Relaxed crystal structures

CuAlF5 (C2/c), relaxed in r2SCAN+U+rVV10:
{"group": "C2/c", "cell": {"a": 7.405, "b": 7.112, "c": 7.037, "beta": 123.69}, "sites": [["Al", "4a", 0, 0, 0], ["Cu", "4b", 0, 0.5, 0], ["F", "4e", 0, 0.055, 0.25], ["F", "8f", 0.2923, -0.0259, 0.1725], ["F", "8f", 0.0283, 0.2436, -0.0358]]}

Cu(BF4)F (C2/c), relaxed in r2SCAN+U+rVV10:
{"group": "C2/c", "cell": {"a": 6.759, "b": 7.89, "c": 6.776, "beta": 114.77}, "sites": [["Cu", "4b", 0, 0.5, 0], ["B", "4e", 0, 0.161, 0.25], ["F", "4e", 0, 0.5924, 0.25], ["F", "8f", 0.1592, 0.0605, 0.4049], ["F", "8f", 0.0977, 0.2651, 0.1469]]}

CuBeF4 (Pnma), relaxed in r2SCAN+U+rVV10:
{"group": "Pnma", "cell": {"a": 8.638, "b": 6.517, "c": 4.645}, "sites": [["Cu", "4a", 0, 0, 0], ["Be", "4c", 0.1793, 0.25, 0.4696], ["F", "4c", 0.125, 0.25, 0.785], ["F", "4c", 0.3611, 0.25, 0.4248], ["F", "8d", 0.1216, 0.0525, 0.322]]}

CuBeF4 (P21/c), relaxed in r2SCAN+U+rVV10:
{"group": "P2_1/n", "cell": {"a": 4.61, "b": 8.7, "c": 6.634, "beta": 86.82}, "sites": [["Cu", "2a", 0, 0, 0], ["Cu", "2d", 0, 0, 0.5], ["Be", "4e", 0.4709, 0.1792, 0.2177], ["F", "4e", 0.7922, 0.1255, 0.2104], ["F", "4e", 0.4316, 0.359, 0.2225], ["F", "4e", 0.3274, 0.1248, 0.0265], ["F", "4e", 0.3249, 0.1179, 0.416]]}

CuTiF6 (P2/c), relaxed in r2SCAN+U+rVV10:
{"group": "P2/c", "cell": {"a": 5.43, "b": 4.997, "c": 7.154, "beta": 96.04}, "sites": [["Cu", "2a", 0, 0, 0], ["Ti", "2b", 0.5, 0.5, 0], ["F", "2e", 0, 0.1167, 0.25], ["F", "2f", 0.5, 0.3552, 0.25], ["F", "4g", 0.1981, 0.3374, 0.9342], ["F", "4g", 0.3378, 0.1978, 0.5707]]}

CuTiF6 (P21/c), relaxed in r2SCAN+U+rVV10:
{"group": "P2_1/c", "cell": {"a": 7.733, "b": 4.767, "c": 5.349, "beta": 80}, "sites": [["Ti", "2a", 0, 0, 0], ["Cu", "2b", 0.5, 0, 0], ["F", "4e", 0.2061, 0.1735, -0.0169], ["F", "4e", -0.0808, 0.1936, 0.3148], ["F", "4e", 0.5776, 0.2953, 0.1954]]}

TiF4 (I4/mmm), no spin, relaxed in r2SCAN+U+rVV10:
{"group": "I4/mmm", "cell": {"a": 3.877, "c": 7.829}, "sites": [["Ti", "2a", 0, 0, 0], ["F", "4c", 0, 0.5, 0], ["F", "4e", 0, 0, 0.2277]]}

Cu(BF4)F (C2/m), relaxed in r2SCAN+U+rVV10:
{"group": "C2/m", "cell": {"a": 8.91, "b": 6.191, "c": 7.138, "beta": 117.14}, "sites": [["Cu", "4e", 0.25, 0.25, 0], ["B", "4i", 0.0874, 0, 0.3025], ["F", "4i", 0.1929, 0, 0.1998], ["F", "4i", 0.178, 0, 0.5125], ["F", "8j", -0.0164, 0.1871, 0.2291], ["F", "4i", 0.1695, 0.5, 0.061]]}

Cu2(BF4)F3 (P-1), relaxed in r2SCAN+U+rVV10:
{"group": "P-1", "cell": {"a": 5.576, "b": 6.939, "c": 6.815, "alpha": 93.33, "beta": 110.15, "gamma": 96.24}, "sites": [["Cu", "2i", 0.2958, 0.1302, 0.3636], ["Cu", "2i", 0.2872, 0.1514, 0.8624], ["B", "2i", 0.7473, 0.3547, 0.2634], ["F", "2i", 0.1645, 0.1758, 0.0817], ["F", "2i", 0.441, 0.1098, 0.658], ["F", "2i", 0.0448, 0.9164, 0.3329], ["F", "2i", 0.5993, 0.3284, 0.3955], ["F", "2i", 0.6451, 0.1985, 0.0908], ["F", "2i", 0.7138, 0.529, 0.1788], ["F", "2i", 1.0001, 0.3389, 0.3717]]}

Cu(BF4)F (P21/c), relaxed in r2SCAN+U+rVV10:
{"group": "P2_1/n", "cell": {"a": 11.063, "b": 4.559, "c": 6.619, "beta": 81.67}, "sites": [["Cu", "4e", 0.3638, 0.2312, 0.2624], ["B", "4e", 0.5586, 0.724, 0.2539], ["F", "4e", 0.2878, 0.559, 0.1659], ["F", "4e", 0.5215, 0.4344, 0.2038], ["F", "4e", 0.4507, 0.8741, 0.3447], ["F", "4e", 0.6386, 0.6961, 0.3936], ["F", "4e", 0.6079, 0.8719, 0.0805]]}

Cu(BF4)F (P21/c), relaxed in r2SCAN:
{"group": "P2_1/n", "cell": {"a": 11.314, "b": 4.633, "c": 6.742, "beta": 83.63}, "sites": [["Cu", "4e", 0.363, 0.2299, 0.2581], ["B", "4e", 0.554, 0.7238, 0.2547], ["F", "4e", 0.2817, 0.548, 0.1741], ["F", "4e", 0.514, 0.4404, 0.2054], ["F", "4e", 0.4506, 0.8822, 0.334], ["F", "4e", 0.6297, 0.6935, 0.3991], ["F", "4e", 0.6054, 0.8595, 0.0857]]}

Cu2SiF8 (C2/m), relaxed in r2SCAN+U+rVV10:
{"group": "C2/m", "cell": {"a": 9.031, "b": 6.149, "c": 4.576, "beta": 93.36}, "sites": [["Cu", "4e", 0.25, 0.25, 0], ["Si", "2c", 0, 0, 0.5], ["F", "4i", 0.1538, 0, 0.3044], ["F", "8j", -0.0748, 0.1967, 0.2792], ["F", "4i", 0.1615, 0.5, 0.1347]]}

Cu(BF4)F (P4/n), relaxed in r2SCAN+U+rVV10:
{"group": "P4/n", "origin": 2, "cell": {"a": 6.284, "c": 3.728}, "sites": [["Cu", "2c", 0.25, 0.25, 0.7029], ["B", "2b", 0.75, 0.25, 0.5], ["F", "2c", 0.25, 0.25, 0.203], ["F", "8g", 0.5789, 0.3175, 0.7127]]}

Cu(BF4)F (P-1), relaxed in r2SCAN+U+rVV10:
{"group": "P-1", "cell": {"a": 5.241, "b": 5.073, "c": 6.796, "alpha": 106.76, "beta": 106.1, "gamma": 97.47}, "sites": [["Cu", "1a", 0, 0, 0], ["Cu", "1b", 0, 0, 0.5], ["B", "2i", 0.3613, 0.6662, 0.2364], ["F", "2i", 0.9342, 0.1173, 0.2609], ["F", "2i", 0.3534, 0.8866, 0.149], ["F", "2i", 0.2033, 0.6955, 0.3745], ["F", "2i", 0.6296, 0.6813, 0.3551], ["F", "2i", 0.2548, 0.4068, 0.0663]]}

Cu(BF4)F (Pnma), relaxed in r2SCAN+U+rVV10:
{"group": "Pnma", "cell": {"a": 6.997, "b": 6.419, "c": 7.067}, "sites": [["Cu", "4c", 0.1208, 0.25, 0.2526], ["B", "4c", 0.8728, 0.25, 0.8453], ["F", "4c", 0.7084, 0.25, 0.957], ["F", "4c", 0.0362, 0.25, 0.9608], ["F", "8d", 0.125, 0.5733, 0.2707], ["F", "4c", 0.37, 0.25, 0.165]]}

Cu(BF4)F (P212121), relaxed in r2SCAN+U+rVV10:
{"group": "P2_12_12_1", "cell": {"a": 6.97, "b": 6.319, "c": 7.005}, "sites": [["Cu", "4a", 0.1213, 0.2546, 0.001], ["B", "4a", 0.8719, 0.2586, 0.5932], ["F", "4a", 0.7122, 0.2173, 0.7068], ["F", "4a", 0.0305, 0.3089, 0.7085], ["F", "4a", 0.0868, 0.5823, 0.0197], ["F", "4a", 0.1659, 0.9318, 0.0274], ["F", "4a", 0.3715, 0.2847, 0.9171]]}
